Relaxed structures from a DFT study of a Si dangling bond (backed by three Si, a model of the Pb1 centre) near the interface of SiO2 on Si(001) (model 3)

They can include metastable forms and reference structures, such as a clean host or a free molecule. Learned potentials proposed many of the starting structures, and made any amorphous part.

A reaction's end (H6O69Si133), relaxed in r2SCAN:
208
Lattice="10.8886 0 0 0 10.8886 0 0.5359 0.1607 30.0152" pbc="T T T"
O 2.813 8.19 0.143
O 8.321 2.704 0.236
Si 4.397 4.107 0.624
Si 1.658 7.099 0.598
Si 3.933 9.312 0.618
Si 1.287 1.281 0.71
Si 9.139 9.096 0.735
Si 7.248 1.562 0.762
Si 9.436 3.772 0.823
Si 7.452 7.374 0.757
Si 2.818 5.408 1.841
Si 5.578 8.204 1.933
Si 2.832 0.03 1.963
Si 5.675 2.77 2.046
Si 8.324 5.515 1.958
Si 0.091 8.204 1.961
Si 8.298 10.841 2.085
Si 0.045 2.615 2.168
Si 4.229 1.382 3.321
Si 1.49 4.082 3.313
Si 4.222 6.758 3.254
Si 1.457 9.563 3.34
Si 6.984 4.16 3.39
Si 9.715 6.785 3.368
Si 6.842 9.56 3.4
Si 9.631 1.26 3.508
Si 2.853 8.147 4.629
Si 2.856 2.733 4.685
Si 8.293 2.731 4.75
Si 0.162 5.425 4.727
Si 5.558 5.463 4.715
Si 8.28 8.161 4.682
Si 5.533 0.035 4.756
Si 0.144 10.842 4.809
Si 1.503 1.37 6.085
Si 6.916 1.384 6.101
Si 4.21 4.088 6.069
Si 9.683 4.066 6.091
Si 1.519 6.806 6.055
Si 6.931 6.816 6.075
Si 4.177 9.512 6.056
Si 9.631 9.487 6.103
Si 5.562 2.737 7.446
Si 2.857 5.449 7.438
Si 8.299 5.431 7.418
Si 11.02 8.134 7.426
Si 5.56 8.178 7.431
Si 2.839 10.878 7.433
Si 8.285 10.889 7.444
Si 0.138 2.707 7.464
Si 9.649 1.347 8.826
Si 4.2 1.363 8.779
Si 1.506 4.072 8.805
Si 6.944 4.083 8.799
Si 4.213 6.813 8.81
Si 9.668 6.772 8.784
Si 1.473 9.513 8.788
Si 6.912 9.541 8.805
Si 8.29 8.139 10.111
Si 2.873 2.716 10.167
Si 8.28 2.717 10.186
Si 5.585 5.442 10.151
Si 11.024 5.417 10.154
Si 2.842 8.182 10.169
Si 5.543 10.92 10.153
Si 11.014 10.853 10.167
Si 1.516 1.328 11.501
Si 6.866 1.385 11.549
Si 4.25 4.082 11.531
Si 9.672 4.072 11.533
Si 1.502 6.773 11.511
Si 6.941 6.804 11.506
Si 9.627 9.473 11.492
Si 4.189 9.58 11.53
Si 11.052 2.673 12.836
Si 10.966 8.072 12.847
Si 5.585 8.214 12.82
Si 8.214 10.824 12.794
Si 8.28 5.429 12.882
Si 2.913 5.456 12.876
Si 5.553 2.767 12.995
Si 2.851 10.92 12.959
Si 9.577 1.302 14.053
Si 1.579 4.027 14.175
Si 4.305 6.864 14.214
Si 1.422 9.443 14.156
Si 9.615 6.76 14.291
Si 6.903 9.514 14.258
Si 4.181 1.424 14.408
Si 6.984 4.124 14.351
Si 10.801 5.048 15.405
Si 10.884 10.789 15.395
Si 2.897 8.236 15.511
Si 8.448 2.7 15.55
Si 5.796 5.736 15.664
Si 8.279 8.178 15.658
Si 5.622 10.937 15.661
Si 2.992 2.993 15.796
O 0.996 0.997 16.084
H 0.907 6.033 16.244
Si 7.31 1.171 16.92
Si 4.255 4.604 16.886
Si 4.071 9.681 16.899
Si 9.432 9.757 16.911
Si 9.899 3.762 17.069
Si 2.028 6.756 17.071
Si 0.677 2.118 17.237
O 2.208 2.721 17.257
Si 6.945 7.109 17.283
O 8.355 10.889 17.433
O 3.099 5.636 17.504
H 3.124 10.593 17.603
O 6.793 1.984 18.239
O 5.05 3.977 18.156
O 10.032 8.997 18.241
O 1.143 7.25 18.311
Si 5.417 8.545 18.396
O 11.161 1.203 18.531
Si 6.34 3.379 18.92
O 7.564 4.441 19.004
O 9.603 6.454 19.002
Si 10.637 7.703 19.013
Si 8.033 5.998 19.163
O 6.016 9.815 19.271
O 4.747 7.532 19.514
Si 10.895 1.246 20.117
O 5.839 3.072 20.408
O 9.308 1.182 20.502
O 11.041 8.154 20.508
O 0.649 2.616 20.654
O 7.751 6.338 20.746
O 4.644 0.756 20.794
Si 5.657 10.388 20.753
O 0.689 10.8 20.761
O 3.244 2.94 21.024
Si 4.559 7.652 21.127
Si 4.701 2.312 21.255
O 1.59 4.968 21.377
Si 10.936 9.474 21.439
O 7.031 10.898 21.407
O 3.029 7.265 21.472
Si 8.589 0.274 21.646
Si 1.764 3.346 21.553
O 4.943 9.17 21.56
O 9.355 9.737 21.693
O 5.503 6.63 21.938
Si 7.005 6.09 22.17
Si 2.318 6.074 22.305
O 6.984 4.529 22.629
O 5.193 2.505 22.79
O 0.799 9.203 22.836
O 8.742 1.009 23.069
O 1.484 2.842 23.061
O 3.456 5.25 23.108
O 1.327 6.699 23.41
O 7.659 6.948 23.381
Si 6.193 3.492 23.606
H 1.951 3.242 23.802
Si 0.646 8.054 23.962
O 9.989 7.734 24.206
Si 8.08 1.215 24.519
O 7.188 2.566 24.48
Si 3.907 5.123 24.644
O 5.331 4.376 24.656
Si 8.565 7.208 24.695
O 7.183 10.795 24.912
O 2.739 4.203 25.305
O 4.025 6.578 25.323
O 1.306 8.551 25.334
O 8.729 5.809 25.513
O 9.302 1.426 25.555
O 7.955 8.358 25.67
O 5.435 8.823 25.716
H 2.782 10.56 25.792
Si 6.881 9.549 25.915
O 0.749 2.685 26.157
Si 4.534 7.66 26.418
Si 2.121 9.417 26.43
Si 2.028 3.563 26.607
Si 10.151 2.235 26.658
O 9.355 3.612 26.997
Si 8.966 5.19 26.991
O 3.245 8.407 27.058
O 3.113 2.612 27.329
O 5.288 4.144 27.412
O 6.928 10.175 27.416
O 5.388 6.827 27.526
O 1.625 4.783 27.578
O 1.101 9.973 27.559
O 5.369 1.436 27.728
O 10.177 6.033 27.697
O 7.596 5.364 27.822
O 10.357 1.2 27.896
Si 4.565 2.81 28.005
Si 6.013 5.439 28.092
Si 6.149 0.223 28.482
Si 0.575 5.527 28.551
Si 11.021 10.768 28.58
O 9.911 9.737 29.173
O 1.376 6.725 29.283
H 7.699 7.298 29.339
O 5.096 10.183 29.293
O 7.21 0.923 29.474
O 4.413 3.101 29.594
O 10.914 4.442 29.608
H 2.341 2.373 29.721
O 5.756 5.351 29.698
O 0.948 0.323 29.901

A reaction's end (H6O69Si133), relaxed in r2SCAN:
208
Lattice="10.8886 0 0 0 10.8886 0 0.5359 0.1607 30.0152" pbc="T T T"
O 2.822 8.195 0.146
O 8.329 2.708 0.239
Si 4.41 4.109 0.625
Si 1.668 7.103 0.6
Si 3.941 9.317 0.62
Si 1.295 1.29 0.707
Si 9.15 9.101 0.74
Si 7.258 1.565 0.766
Si 9.443 3.777 0.828
Si 7.462 7.381 0.761
Si 2.83 5.413 1.841
Si 5.588 8.213 1.936
Si 2.84 0.039 1.962
Si 5.686 2.775 2.05
Si 8.334 5.523 1.962
Si 0.102 8.211 1.964
Si 8.31 10.848 2.09
Si 0.056 2.622 2.169
Si 4.237 1.39 3.323
Si 1.5 4.091 3.315
Si 4.233 6.766 3.255
Si 1.467 9.573 3.341
Si 6.995 4.169 3.392
Si 9.725 6.794 3.373
Si 6.851 9.57 3.404
Si 9.642 1.27 3.511
Si 2.865 8.159 4.628
Si 2.868 2.744 4.688
Si 0.176 5.438 4.732
Si 5.57 5.475 4.716
Si 8.291 8.173 4.686
Si 5.543 0.046 4.761
Si 8.307 2.745 4.752
Si 0.156 10.854 4.811
Si 1.513 1.383 6.088
Si 6.929 1.402 6.101
Si 4.222 4.102 6.07
Si 9.696 4.08 6.095
Si 1.533 6.822 6.059
Si 6.941 6.829 6.078
Si 4.185 9.522 6.059
Si 9.642 9.503 6.106
Si 5.576 2.755 7.447
Si 8.312 5.448 7.421
Si 2.876 5.466 7.442
Si 0.144 8.152 7.429
Si 5.57 8.191 7.434
Si 2.847 10.89 7.436
Si 8.299 10.911 7.444
Si 0.154 2.725 7.467
Si 4.212 1.379 8.773
Si 9.664 1.368 8.831
Si 1.524 4.093 8.806
Si 6.957 4.102 8.804
Si 4.231 6.825 8.823
Si 9.681 6.792 8.784
Si 1.481 9.53 8.799
Si 6.921 9.565 8.797
Si 8.301 8.171 10.099
Si 5.551 10.938 10.149
Si 2.896 2.736 10.162
Si 8.297 2.741 10.189
Si 11.042 5.44 10.152
Si 5.609 5.458 10.172
Si 2.85 8.193 10.175
Si 11.025 10.88 10.182
Si 1.539 1.362 11.503
Si 6.875 1.406 11.54
Si 4.268 4.088 11.544
Si 9.689 4.102 11.533
Si 1.511 6.788 11.523
Si 6.972 6.843 11.508
Si 9.624 9.497 11.497
Si 4.198 9.597 11.526
Si 11.082 2.718 12.836
Si 10.968 8.103 12.845
Si 5.582 8.224 12.817
Si 8.196 10.844 12.801
Si 2.916 5.447 12.882
Si 8.347 5.505 12.884
Si 5.589 2.777 13.01
Si 2.863 10.938 12.955
Si 9.61 1.307 14.019
Si 1.433 9.462 14.143
Si 1.555 4.072 14.218
Si 4.288 6.878 14.2
Si 7.016 4.209 14.308
Si 9.695 6.784 14.347
Si 6.896 9.513 14.27
Si 4.193 1.43 14.414
Si 8.695 2.945 15.4
Si 10.884 10.796 15.395
Si 2.776 8.124 15.497
Si 11.052 5.304 15.621
Si 5.78 5.754 15.656
Si 8.28 8.182 15.653
Si 5.489 10.809 15.687
Si 2.995 2.988 15.773
H 7.56 1.946 16.016
O 0.985 1.011 16.08
Si 4.214 4.62 16.857
Si 1.753 6.517 16.88
Si 3.925 9.548 16.913
Si 9.427 9.75 16.909
Si 7.069 0.929 17.116
Si 9.966 3.821 17.101
Si 0.701 2.131 17.242
O 2.247 2.692 17.253
Si 6.927 7.119 17.27
O 3.027 5.622 17.416
O 8.343 10.89 17.462
H 3.025 10.507 17.617
O 5.012 3.979 18.128
O 1.07 7.192 18.199
O 10.009 8.998 18.243
O 6.738 1.971 18.294
Si 5.367 8.511 18.388
O 11.17 1.21 18.527
Si 6.284 3.407 18.926
O 7.529 4.44 18.977
O 9.558 6.458 19.008
Si 10.63 7.677 18.97
Si 7.993 6.002 19.152
O 5.947 9.838 19.215
O 4.799 7.489 19.548
Si 10.892 1.238 20.111
O 5.781 3.13 20.416
O 9.302 1.158 20.482
O 11.077 8.137 20.455
O 0.622 2.611 20.669
O 7.698 6.326 20.735
Si 5.637 10.392 20.722
O 0.69 10.79 20.744
O 4.65 0.777 20.777
O 3.207 2.92 21.069
Si 4.565 7.647 21.15
Si 4.678 2.323 21.269
O 1.574 4.965 21.391
Si 10.945 9.447 21.396
O 7.034 10.864 21.351
O 3.034 7.254 21.478
O 4.92 9.185 21.536
Si 8.589 0.237 21.619
Si 1.727 3.344 21.578
O 9.36 9.701 21.649
O 5.506 6.667 22.013
Si 7.005 6.094 22.185
Si 2.318 6.067 22.312
O 6.978 4.531 22.637
O 5.198 2.494 22.796
O 0.799 9.182 22.799
O 8.73 0.962 23.047
O 1.425 2.857 23.087
O 3.457 5.234 23.109
O 1.337 6.696 23.424
O 7.714 6.943 23.369
Si 6.198 3.483 23.61
H 1.899 3.254 23.825
Si 0.667 8.065 23.956
O 10.018 7.752 24.25
Si 8.091 1.199 24.504
O 7.204 2.553 24.464
Si 3.911 5.115 24.645
O 5.332 4.358 24.663
Si 8.589 7.206 24.703
O 7.193 10.787 24.919
O 2.74 4.205 25.311
O 4.038 6.571 25.32
O 1.358 8.598 25.298
O 9.325 1.425 25.524
O 8.743 5.801 25.511
O 7.955 8.345 25.675
O 5.439 8.821 25.719
H 2.832 10.584 25.844
Si 6.888 9.541 25.921
O 0.763 2.681 26.165
Si 4.543 7.652 26.418
Si 2.149 9.429 26.436
Si 10.159 2.226 26.645
Si 2.042 3.558 26.616
O 9.36 3.601 26.99
Si 8.981 5.182 26.989
O 3.253 8.394 27.062
O 3.132 2.606 27.329
O 5.307 4.141 27.414
O 6.939 10.168 27.422
O 5.403 6.822 27.523
O 1.647 4.773 27.597
O 1.107 9.963 27.557
O 5.388 1.436 27.73
O 10.197 6.022 27.687
O 7.614 5.364 27.825
O 10.353 1.185 27.879
Si 4.583 2.808 28.007
Si 6.03 5.438 28.093
Si 6.163 0.221 28.486
Si 0.589 5.524 28.556
Si 11.029 10.765 28.575
O 9.924 9.736 29.177
O 1.383 6.728 29.286
H 7.711 7.304 29.343
O 5.104 10.185 29.294
O 7.222 0.919 29.48
O 4.429 3.102 29.595
O 10.919 4.446 29.612
H 2.351 2.387 29.723
O 5.771 5.352 29.699
O 0.958 0.338 29.888

A reaction's end (H6O69Si133), relaxed in r2SCAN:
208
Lattice="10.8886 0 0 0 10.8886 0 0.5359 0.1607 30.0152" pbc="T T T"
O 2.815 8.196 0.145
O 8.323 2.708 0.239
Si 4.402 4.11 0.625
Si 1.66 7.103 0.597
Si 3.935 9.317 0.619
Si 1.289 1.289 0.709
Si 9.144 9.101 0.739
Si 7.252 1.565 0.763
Si 9.437 3.778 0.825
Si 7.456 7.381 0.761
Si 2.821 5.413 1.84
Si 5.581 8.213 1.936
Si 2.835 0.038 1.962
Si 5.679 2.774 2.048
Si 8.327 5.523 1.962
Si 0.095 8.21 1.963
Si 8.303 10.848 2.089
Si 0.048 2.622 2.169
Si 4.232 1.389 3.323
Si 1.493 4.09 3.315
Si 4.224 6.766 3.254
Si 1.46 9.572 3.34
Si 6.987 4.168 3.392
Si 9.719 6.793 3.372
Si 6.845 9.569 3.403
Si 9.634 1.27 3.511
Si 2.857 8.157 4.629
Si 2.86 2.742 4.687
Si 0.169 5.436 4.732
Si 5.562 5.474 4.715
Si 8.284 8.171 4.685
Si 5.537 0.045 4.76
Si 8.297 2.742 4.752
Si 0.148 10.852 4.81
Si 1.506 1.381 6.087
Si 6.922 1.396 6.105
Si 4.213 4.1 6.07
Si 9.686 4.079 6.093
Si 1.526 6.82 6.061
Si 6.933 6.828 6.077
Si 4.179 9.521 6.058
Si 9.636 9.499 6.106
Si 5.568 2.753 7.446
Si 8.304 5.447 7.42
Si 2.868 5.463 7.444
Si 0.137 8.15 7.432
Si 5.563 8.19 7.433
Si 2.841 10.888 7.435
Si 8.291 10.902 7.449
Si 0.141 2.72 7.463
Si 4.203 1.38 8.773
Si 9.659 1.359 8.829
Si 1.505 4.091 8.801
Si 6.951 4.099 8.801
Si 4.225 6.825 8.822
Si 9.669 6.791 8.787
Si 1.478 9.527 8.799
Si 6.913 9.556 8.806
Si 8.294 8.162 10.115
Si 5.542 10.938 10.15
Si 2.87 2.73 10.154
Si 8.29 2.735 10.184
Si 11.029 5.439 10.154
Si 5.608 5.458 10.167
Si 2.845 8.189 10.176
Si 11.022 10.875 10.181
Si 1.529 1.355 11.512
Si 6.878 1.399 11.538
Si 4.235 4.105 11.515
Si 9.689 4.081 11.531
Si 1.499 6.787 11.523
Si 6.964 6.825 11.531
Si 9.627 9.494 11.5
Si 4.195 9.594 11.527
Si 11.082 2.72 12.848
Si 5.585 8.233 12.825
Si 8.204 10.838 12.807
Si 2.903 5.455 12.885
Si 8.372 5.484 12.905
Si 10.962 8.094 12.855
Si 5.519 2.753 12.962
Si 2.853 10.927 12.958
Si 9.609 1.32 14.021
Si 1.569 4.061 14.229
Si 6.79 4.344 14.195
Si 4.234 6.935 14.196
Si 1.417 9.462 14.156
Si 6.908 9.518 14.273
Si 4.196 1.405 14.412
Si 9.705 6.768 14.373
H 7.492 3.451 15.318
Si 10.875 10.796 15.409
Si 2.785 8.192 15.548
Si 11.092 5.303 15.63
Si 5.707 5.84 15.669
Si 8.292 8.178 15.656
Si 5.615 10.912 15.687
Si 8.765 2.525 15.797
Si 3.016 2.969 15.774
O 1.017 0.977 16.093
Si 4.21 4.617 16.863
Si 1.775 6.534 16.896
Si 4.018 9.642 16.892
Si 9.428 9.736 16.939
Si 7.316 1.1 16.993
Si 10.059 3.842 17.17
Si 0.736 2.095 17.264
O 2.28 2.661 17.257
Si 6.935 7.136 17.28
O 3.024 5.607 17.429
O 8.312 10.796 17.534
H 3.119 10.59 17.611
O 5.043 4.004 18.119
O 6.755 1.98 18.246
O 1.091 7.161 18.236
O 10.057 8.977 18.244
Si 5.383 8.54 18.395
O 11.188 1.172 18.538
Si 6.309 3.392 18.905
O 7.549 4.437 18.969
O 9.562 6.448 18.997
Si 10.647 7.656 18.986
Si 7.999 5.997 19.154
O 5.977 9.82 19.259
O 4.765 7.511 19.527
Si 10.898 1.214 20.122
O 5.8 3.106 20.394
O 9.307 1.14 20.489
O 11.069 8.11 20.48
O 0.635 2.584 20.677
O 7.708 6.329 20.734
Si 5.642 10.383 20.748
O 4.648 0.765 20.789
O 0.691 10.765 20.759
O 3.223 2.927 21.037
Si 4.55 7.646 21.135
Si 4.689 2.318 21.252
O 1.571 4.948 21.397
Si 10.939 9.427 21.413
O 7.028 10.865 21.399
O 3.022 7.244 21.473
Si 8.591 0.225 21.631
Si 1.745 3.327 21.571
O 4.913 9.174 21.554
O 9.353 9.685 21.658
O 5.495 6.649 21.976
Si 6.995 6.093 22.174
Si 2.315 6.055 22.311
O 6.979 4.53 22.627
O 5.197 2.502 22.782
O 0.79 9.167 22.818
O 8.757 0.953 23.058
O 1.472 2.826 23.082
O 3.461 5.229 23.107
O 1.337 6.679 23.429
O 7.681 6.944 23.373
Si 6.199 3.483 23.599
H 1.941 3.234 23.817
Si 0.654 8.04 23.965
O 10.004 7.718 24.238
O 7.207 2.55 24.449
Si 8.094 1.196 24.502
Si 3.916 5.111 24.642
O 5.337 4.355 24.66
Si 8.569 7.198 24.7
O 7.19 10.788 24.916
O 2.745 4.2 25.311
O 4.041 6.567 25.319
O 1.327 8.565 25.32
O 9.317 1.423 25.537
O 8.715 5.795 25.515
O 7.954 8.348 25.673
O 5.437 8.821 25.716
H 2.806 10.563 25.817
Si 6.885 9.543 25.917
O 0.756 2.685 26.163
Si 4.541 7.652 26.415
Si 2.135 9.414 26.433
Si 10.156 2.228 26.649
Si 2.037 3.56 26.613
O 9.355 3.601 26.995
Si 8.969 5.18 26.991
O 3.251 8.391 27.059
O 3.122 2.607 27.334
O 5.297 4.143 27.416
O 6.933 10.17 27.419
O 5.401 6.824 27.523
O 1.639 4.777 27.591
O 1.107 9.961 27.562
O 5.38 1.437 27.731
O 10.187 6.024 27.684
O 7.607 5.357 27.837
O 10.358 1.189 27.885
Si 4.574 2.809 28.008
Si 6.022 5.438 28.095
Si 6.157 0.221 28.483
Si 0.581 5.527 28.55
Si 11.029 10.764 28.577
O 9.919 9.738 29.177
O 1.375 6.729 29.284
H 7.704 7.304 29.343
O 5.099 10.186 29.293
O 7.216 0.919 29.479
O 4.421 3.102 29.597
O 10.912 4.449 29.61
H 2.343 2.389 29.726
O 5.759 5.356 29.701
O 0.956 0.333 29.894

A reaction's end (H6O69Si133), relaxed in r2SCAN:
208
Lattice="10.8886 0 0 0 10.8886 0 0.5359 0.1607 30.0152" pbc="T T T"
O 2.814 8.192 0.146
O 8.321 2.705 0.24
Si 4.401 4.107 0.628
Si 1.659 7.101 0.6
Si 3.934 9.314 0.62
Si 1.289 1.287 0.712
Si 9.143 9.1 0.741
Si 7.25 1.563 0.767
Si 9.435 3.775 0.826
Si 7.454 7.379 0.764
Si 2.82 5.41 1.843
Si 5.579 8.21 1.939
Si 2.834 0.035 1.965
Si 8.326 5.52 1.964
Si 0.094 8.208 1.965
Si 5.678 2.772 2.052
Si 8.301 10.846 2.092
Si 0.046 2.619 2.171
Si 4.23 1.387 3.326
Si 1.491 4.087 3.318
Si 4.223 6.763 3.258
Si 1.459 9.569 3.343
Si 6.986 4.165 3.396
Si 9.717 6.791 3.374
Si 6.843 9.566 3.406
Si 9.632 1.268 3.515
Si 2.855 8.154 4.633
Si 2.858 2.739 4.69
Si 0.165 5.434 4.735
Si 5.56 5.47 4.72
Si 8.282 8.168 4.689
Si 5.534 0.042 4.763
Si 8.294 2.739 4.757
Si 0.147 10.848 4.813
Si 1.505 1.377 6.09
Si 6.917 1.394 6.11
Si 4.211 4.096 6.075
Si 9.683 4.077 6.098
Si 1.522 6.816 6.065
Si 6.931 6.824 6.081
Si 4.176 9.519 6.061
Si 9.633 9.497 6.109
Si 8.299 5.443 7.428
Si 2.864 5.459 7.447
Si 0.132 8.146 7.436
Si 5.561 8.187 7.436
Si 2.84 10.886 7.44
Si 0.141 2.717 7.465
Si 5.564 2.75 7.455
Si 8.288 10.9 7.451
Si 4.2 1.374 8.785
Si 9.653 1.362 8.83
Si 1.507 4.083 8.807
Si 6.945 4.096 8.812
Si 4.221 6.821 8.822
Si 9.668 6.785 8.794
Si 1.473 9.526 8.8
Si 6.911 9.551 8.808
Si 8.287 8.153 10.119
Si 2.871 2.728 10.17
Si 8.29 2.733 10.192
Si 11.025 5.425 10.157
Si 5.596 5.457 10.175
Si 2.84 8.186 10.175
Si 5.546 10.932 10.156
Si 11.016 10.877 10.179
Si 1.515 1.356 11.52
Si 6.876 1.399 11.546
Si 4.244 4.09 11.539
Si 9.676 4.089 11.549
Si 1.499 6.773 11.518
Si 6.962 6.816 11.534
Si 9.622 9.496 11.493
Si 4.189 9.589 11.525
Si 10.957 8.088 12.831
Si 5.579 8.223 12.818
Si 8.212 10.844 12.81
Si 11.057 2.709 12.866
Si 2.906 5.452 12.893
Si 8.321 5.455 12.923
Si 5.563 2.776 12.988
Si 2.849 10.926 12.951
Si 9.595 1.313 14.072
Si 1.428 9.435 14.129
Si 1.562 4.058 14.233
Si 4.279 6.892 14.208
Si 6.968 4.161 14.348
Si 9.662 6.793 14.335
Si 6.886 9.527 14.259
Si 4.202 1.413 14.384
Si 10.883 10.752 15.389
Si 8.377 2.677 15.538
Si 2.812 8.177 15.523
Si 11.101 5.392 15.597
Si 8.264 8.198 15.647
Si 5.763 5.761 15.656
Si 5.581 10.905 15.68
Si 3.047 2.976 15.764
O 1.067 0.888 16.092
Si 10.111 3.646 16.79
Si 7.264 1.153 16.933
Si 4.216 4.632 16.874
Si 1.789 6.566 16.897
Si 3.999 9.634 16.892
Si 9.404 9.761 16.915
Si 0.823 2.005 17.241
O 2.338 2.605 17.256
Si 6.911 7.135 17.257
O 3.012 5.612 17.434
O 8.347 10.91 17.445
H 3.091 10.567 17.617
O 6.746 1.996 18.233
O 5.009 4.01 18.153
H 9.71 4.022 18.159
O 1.074 7.214 18.209
O 9.99 8.999 18.247
Si 5.375 8.539 18.385
O 11.194 1.2 18.547
Si 6.307 3.407 18.892
O 7.552 4.456 18.908
O 9.557 6.436 18.95
Si 10.615 7.676 18.96
Si 7.98 6.023 19.13
O 5.99 9.817 19.242
O 4.765 7.515 19.527
Si 10.916 1.219 20.136
O 5.845 3.125 20.399
O 9.326 1.157 20.498
O 11.037 8.11 20.46
O 0.665 2.587 20.679
O 7.714 6.32 20.721
Si 5.652 10.394 20.726
O 0.699 10.757 20.748
O 4.669 0.785 20.761
O 3.255 2.949 21.02
Si 4.557 7.66 21.134
Si 4.719 2.334 21.24
O 1.587 4.952 21.401
Si 10.936 9.422 21.402
O 7.038 10.876 21.379
O 3.031 7.254 21.48
O 4.916 9.194 21.539
Si 8.597 0.238 21.63
Si 1.78 3.333 21.571
O 9.356 9.698 21.66
O 5.51 6.671 21.976
Si 7.007 6.102 22.17
Si 2.329 6.061 22.317
O 6.984 4.544 22.633
O 5.214 2.507 22.775
O 0.796 9.155 22.799
O 8.752 0.963 23.058
O 1.518 2.816 23.076
O 3.476 5.236 23.109
O 1.347 6.679 23.434
O 7.708 6.954 23.358
Si 6.207 3.49 23.602
H 1.968 3.232 23.819
Si 0.666 8.044 23.963
O 10.018 7.725 24.252
Si 8.094 1.201 24.506
O 7.214 2.559 24.455
Si 3.921 5.113 24.648
O 5.341 4.355 24.664
Si 8.579 7.204 24.698
O 7.187 10.794 24.916
O 2.747 4.202 25.31
O 4.044 6.569 25.324
O 1.35 8.587 25.305
O 9.32 1.421 25.537
O 8.716 5.8 25.513
O 7.955 8.354 25.665
O 5.438 8.822 25.72
H 2.821 10.578 25.84
Si 6.885 9.546 25.917
O 0.758 2.685 26.159
Si 4.543 7.653 26.421
Si 2.143 9.423 26.437
Si 10.159 2.228 26.65
Si 2.038 3.561 26.613
O 9.356 3.602 26.989
Si 8.97 5.181 26.989
O 3.252 8.393 27.063
O 3.123 2.607 27.333
O 5.296 4.143 27.417
O 6.935 10.171 27.42
O 5.402 6.824 27.529
O 1.638 4.777 27.59
O 1.102 9.959 27.559
O 5.38 1.435 27.732
O 10.188 6.024 27.682
O 7.607 5.357 27.834
O 10.36 1.19 27.886
Si 4.574 2.808 28.01
Si 6.023 5.437 28.098
Si 6.156 0.22 28.486
Si 0.579 5.525 28.551
Si 11.028 10.764 28.578
O 9.918 9.739 29.179
O 1.374 6.726 29.286
H 7.703 7.302 29.345
O 5.099 10.182 29.293
O 7.215 0.918 29.481
O 4.421 3.099 29.598
O 10.908 4.446 29.607
H 2.343 2.387 29.729
O 5.761 5.351 29.704
O 0.959 0.331 29.892
